Relaxed crystal structures

Bi4W3O15 (Ima2), relaxed in r2SCAN:
{"group": "Ima2", "cell": {"a": 40.511, "b": 5.458, "c": 5.483}, "sites": [["W", "4a", 0, 0, 0.006], ["W", "8c", 0.2046, 0.9964, 0.5068], ["Bi", "8c", 0.0711, 0.5229, 0.9712], ["Bi", "8c", 0.1341, 0.4767, 0.4707], ["O", "8c", 0.0084, 0.2551, 0.2966], ["O", "8c", 0.044, 0.5779, 0.5768], ["O", "8c", 0.1028, 0.2361, 0.253], ["O", "8c", 0.1024, 0.764, 0.7554], ["O", "8c", 0.1603, 0.0658, 0.5677], ["O", "8c", 0.2104, 0.2854, 0.7721], ["O", "8c", 0.1983, 0.7747, 0.8273], ["O", "4b", 0.25, 0.9469, 0.5797]]}

Bi2WO6 (C2), relaxed in r2SCAN:
{"group": "C2", "cell": {"a": 16.24, "b": 3.901, "c": 8.194, "beta": 101.73}, "sites": [["Bi", "4c", 0.3344, -0.0099, 0.9326], ["Bi", "4c", 0.3176, 0, 0.3927], ["W", "4c", 0.4955, 0.5367, 0.2977], ["O", "4c", 0.4239, 0.5815, 0.4905], ["O", "4c", 0.3915, 0.6062, 0.1638], ["O", "4c", 0.4293, 0.5848, 0.8303], ["O", "4c", 0.4926, 1.0773, 0.3103], ["O", "4c", 0.2462, 0.0439, 0.1175], ["O", "4c", 0.2664, 0.0446, 0.634]]}

Bi2W3O12 (Pca21), relaxed in r2SCAN:
{"group": "Pca2_1", "cell": {"a": 5.425, "b": 31.18, "c": 5.463}, "sites": [["Bi", "4a", 0.5215, 0.4589, 0.134], ["Bi", "4a", 0.4784, 0.0411, 0.1401], ["W", "4a", 0.0045, 0.3672, 0.1668], ["W", "4a", 0.0025, 0.25, 0.3183], ["W", "4a", 0.9954, 0.1328, 0.1729], ["O", "4a", 0.2381, 0.5002, 0.4138], ["O", "4a", 0.762, -0.0002, 0.4198], ["O", "4a", 0.9315, 0.4246, 0.2264], ["O", "4a", 0.0692, 0.0754, 0.2326], ["O", "4a", 0.7067, 0.3591, 0.4247], ["O", "4a", 0.2179, 0.3759, 0.495], ["O", "4a", 0.2932, 0.1411, 0.4311], ["O", "4a", 0.7819, 0.124, 0.501], ["O", "4a", 0.0571, 0.3088, 0.2495], ["O", "4a", 0.9413, 0.1912, 0.2559], ["O", "4a", 0.7314, 0.2571, 0.0393], ["O", "4a", 0.2383, 0.2428, 0.0102]]}

Bi2WO6 (P2/c), relaxed in r2SCAN:
{"group": "P2/c", "cell": {"a": 7.823, "b": 5.606, "c": 11.878, "beta": 103.33}, "sites": [["Bi", "2e", 0, 0.7488, 0.25], ["Bi", "2f", 0.5, 0.6621, 0.25], ["Bi", "4g", 0.2227, 0.205, 0.0909], ["W", "4g", 0.2699, 0.2567, 0.3894], ["O", "4g", 0.1673, 0.5389, 0.4214], ["O", "4g", 0.5007, 0.374, 0.3766], ["O", "4g", 0.2882, 1.0245, 0.2706], ["O", "4g", 0.3694, 0.8463, 0.0315], ["O", "4g", 0.0601, 0.0844, 0.388], ["O", "4g", 0.212, 0.4843, 0.2179]]}
